Relaxed crystal structures

Zr2ReFe3 (R-3m), relaxed in r2SCAN:
{"group": "R-3m", "cell": {"a": 5.077, "c": 12.479}, "sites": [["Zr", "6c", 0, 0, 0.3751], ["Fe", "9d", 0.5, 0, 0.5], ["Re", "3a", 0, 0, 0]]}

Sc2Fe3Au (R-3m), relaxed in r2SCAN:
{"group": "R-3m", "cell": {"a": 5.018, "c": 13.08}, "sites": [["Sc", "6c", 0, 0, 0.3797], ["Fe", "9d", 0.5, 0, 0.5], ["Au", "3a", 0, 0, 0]]}

ErFe3Ge2 (P63/mmc), relaxed in r2SCAN:
{"group": "P6_3/mmc", "cell": {"a": 4.017, "c": 13.414}, "sites": [["Er", "2b", 0, 0, 0.25], ["Fe", "2a", 0, 0, 0], ["Fe", "4f", "1/3", "2/3", 0.0691], ["Ge", "4f", "1/3", "2/3", 0.616]]}

ErFe3Ge2 (P6/mmm), relaxed in r2SCAN:
{"group": "P6/mmm", "cell": {"a": 5.183, "c": 3.913}, "sites": [["Er", "1a", 0, 0, 0], ["Ge", "2c", "1/3", "2/3", 0], ["Fe", "3g", 0.5, 0, 0.5]]}
